Relaxed surfaces of PtPdZn2 (P4/mmm)

Miller indices refer to the conventional cell with roughly a = 4.1 Å, c = 3.4 Å. A slab's termination, or an adsorbate's site, needn't be the most stable one. Unless it was free, the lattice is the bulk crystal's, which may come from another functional.

A (111) slab with C added as an adsorbate (1 C, 4 Pd, 4 Pt and 8 Zn atoms), relaxed in RPBE with the first 8 atoms held:
17
Lattice="5.4104 0 0 2.2556 4.9178 0 0 0 21.003" pbc="T T F"
Zn 4.095 0.878 5.782
Zn 2.505 3.356 5.782
Pd 1.376 0.883 6
Pt 5.203 3.338 6.05
Pt 3.159 2.027 8.079
Pd 6.978 4.476 8.099
Zn 5.852 1.993 8.2
Zn 4.251 4.489 8.2
Zn 3.565 0.575 10.299
Zn 1.987 2.997 10.311
Pt 0.854 0.508 10.437
Pd 4.681 3.026 10.422
Pd 2.466 1.612 12.617
Zn 5.145 1.556 12.611
Pt 6.307 4.06 12.633
Zn 3.763 4.112 12.855
C 2.142 3.192 13.747

A (111) slab with C added as an adsorbate (1 C, 4 Pd, 4 Pt and 8 Zn atoms), relaxed in RPBE with the first 8 atoms held:
17
Lattice="5.4104 0 0 2.2556 4.9178 0 0 0 21.003" pbc="T T F"
Zn 4.095 0.878 5.782
Zn 2.505 3.356 5.782
Pd 1.376 0.883 6
Pt 5.203 3.338 6.05
Pt 3.159 2.027 8.079
Pd 6.978 4.476 8.099
Zn 5.852 1.993 8.2
Zn 4.251 4.489 8.2
Zn 3.583 0.59 10.31
Zn 2.042 3.026 10.34
Pt 0.867 0.564 10.406
Pd 4.748 3.012 10.406
Zn 3.581 4.005 12.592
Pd 2.415 1.536 12.66
Pt 6.243 3.986 12.666
Zn 5.037 1.43 12.86
C 1.195 2.546 13.808

A (111) slab with C added as an adsorbate (1 C, 4 Pd, 4 Pt and 8 Zn atoms), relaxed in RPBE with the first 8 atoms held:
17
Lattice="5.4104 0 0 2.2556 4.9178 0 0 0 21.003" pbc="T T F"
Zn 4.095 0.878 5.782
Zn 2.505 3.356 5.782
Pd 1.376 0.883 6
Pt 5.203 3.338 6.05
Pt 3.159 2.027 8.079
Pd 6.978 4.476 8.099
Zn 5.852 1.993 8.2
Zn 4.251 4.489 8.2
Zn 3.659 0.642 10.278
Zn 2.109 3.058 10.278
Pt 0.932 0.598 10.442
Pd 4.803 3.081 10.439
Pd 2.787 1.788 12.456
Pt 6.724 4.313 12.48
Zn 5.5 1.674 12.87
Zn 3.814 4.301 12.87
C 5.468 3.508 13.623

A (111) slab (4 Pd, 4 Pt and 8 Zn atoms), relaxed in RPBE with the first 8 atoms held:
16
Lattice="5.4104 0 0 2.2556 4.9178 0 0 0 21.003" pbc="T T F"
Zn 4.095 0.878 5.782
Zn 2.505 3.356 5.782
Pd 1.376 0.883 6
Pt 5.203 3.338 6.05
Pt 3.159 2.027 8.079
Pd 6.978 4.476 8.099
Zn 5.852 1.993 8.2
Zn 4.251 4.489 8.2
Zn 3.597 0.6 10.297
Zn 2.044 3.02 10.297
Pt 0.878 0.564 10.422
Pd 4.729 3.034 10.406
Pt 6.521 4.185 12.448
Pd 2.686 1.722 12.5
Zn 5.383 1.73 12.727
Zn 3.813 4.172 12.727

A (111) slab with CH3 added as an adsorbate (1 C, 3 H, 4 Pd, 4 Pt and 8 Zn atoms), relaxed in RPBE with the first 8 atoms held:
20
Lattice="5.4104 0 0 2.2556 4.9178 0 0 0 21.003" pbc="T T F"
Zn 4.095 0.878 5.782
Zn 2.505 3.356 5.782
Pd 1.376 0.883 6
Pt 5.203 3.338 6.05
Pt 3.159 2.027 8.079
Pd 6.978 4.476 8.099
Zn 5.852 1.993 8.2
Zn 4.251 4.489 8.2
Zn 3.622 0.575 10.342
Zn 2.032 3.053 10.341
Pt 0.893 0.573 10.391
Pd 4.751 3.048 10.387
Pd 2.611 1.676 12.498
Zn 5.297 1.668 12.63
Zn 3.724 4.118 12.631
Pt 6.415 4.118 12.72
C 6.567 4.23 14.845
H 7.5 4.702 15.179
H 5.721 4.814 15.231
H 6.525 3.211 15.252

A (111) slab with CH3 added as an adsorbate (1 C, 3 H, 4 Pd, 4 Pt and 8 Zn atoms), relaxed in RPBE with the first 8 atoms held:
20
Lattice="5.4104 0 0 2.2556 4.9178 0 0 0 21.003" pbc="T T F"
Zn 4.095 0.878 5.782
Zn 2.505 3.356 5.782
Pd 1.376 0.883 6
Pt 5.203 3.338 6.05
Pt 3.159 2.027 8.079
Pd 6.978 4.476 8.099
Zn 5.852 1.993 8.2
Zn 4.251 4.489 8.2
Zn 3.594 0.611 10.336
Zn 2.053 3.012 10.336
Pt 0.899 0.576 10.407
Pd 4.729 3.033 10.376
Pt 6.421 4.12 12.462
Pd 2.578 1.657 12.726
Zn 5.281 1.662 12.652
Zn 3.714 4.108 12.651
C 2.923 1.891 14.843
H 3.872 2.364 15.126
H 2.891 0.871 15.243
H 2.088 2.49 15.223
